Relaxed structures: La6InGa

Hydrostatic pressure was applied to La6InGa. The atoms and the lattice relaxed at each pressure.

La6InGa (P-6m2), relaxed in PBEsol (VASP):
{"group": "P-6m2", "cell": {"a": 7.092, "c": 5.43}, "sites": [["Ga", "1c", "1/3", "2/3", 0], ["In", "1b", 0, 0, 0.5], ["La", "3j", 0.3089, 0.1545, 0], ["La", "3k", 0.0313, 0.5157, 0.5]]}

La6InGa (P-6m2), at 1 GPa, relaxed in r2SCAN (VASP):
{"group": "P-6m2", "cell": {"a": 7.201, "c": 5.466}, "sites": [["Ga", "1c", "1/3", "2/3", 0], ["In", "1b", 0, 0, 0.5], ["La", "3j", 0.307, 0.1535, 0], ["La", "3k", 0.0332, 0.5166, 0.5]]}

La6InGa (P-6m2), at 1 GPa, relaxed in PBEsol (VASP):
{"group": "P-6m2", "cell": {"a": 7.039, "c": 5.39}, "sites": [["Ga", "1c", "1/3", "2/3", 0], ["In", "1b", 0, 0, 0.5], ["La", "3j", 0.3097, 0.1548, 0], ["La", "3k", 0.0306, 0.5153, 0.5]]}

La6InGa (P-6m2), at 2 GPa, relaxed in r2SCAN (VASP):
{"group": "P-6m2", "cell": {"a": 7.146, "c": 5.429}, "sites": [["Ga", "1c", "1/3", "2/3", 0], ["In", "1b", 0, 0, 0.5], ["La", "3j", 0.3077, 0.1538, 0], ["La", "3k", 0.0325, 0.5163, 0.5]]}

La6InGa (P-6m2), at 2 GPa, relaxed in PBEsol (VASP):
{"group": "P-6m2", "cell": {"a": 6.992, "c": 5.353}, "sites": [["Ga", "1c", "1/3", "2/3", 0], ["In", "1b", 0, 0, 0.5], ["La", "3j", 0.3105, 0.1552, 0], ["La", "3k", 0.03, 0.515, 0.5]]}

La6InGa (P-6m2), at 3 GPa, relaxed in r2SCAN (VASP):
{"group": "P-6m2", "cell": {"a": 7.096, "c": 5.394}, "sites": [["Ga", "1c", "1/3", "2/3", 0], ["In", "1b", 0, 0, 0.5], ["La", "3j", 0.3084, 0.1542, 0], ["La", "3k", 0.032, 0.516, 0.5]]}

La6InGa (P-6m2), at 3 GPa, relaxed in PBEsol (VASP):
{"group": "P-6m2", "cell": {"a": 6.949, "c": 5.317}, "sites": [["Ga", "1c", "1/3", "2/3", 0], ["In", "1b", 0, 0, 0.5], ["La", "3j", 0.3113, 0.1556, 0], ["La", "3k", 0.0293, 0.5147, 0.5]]}
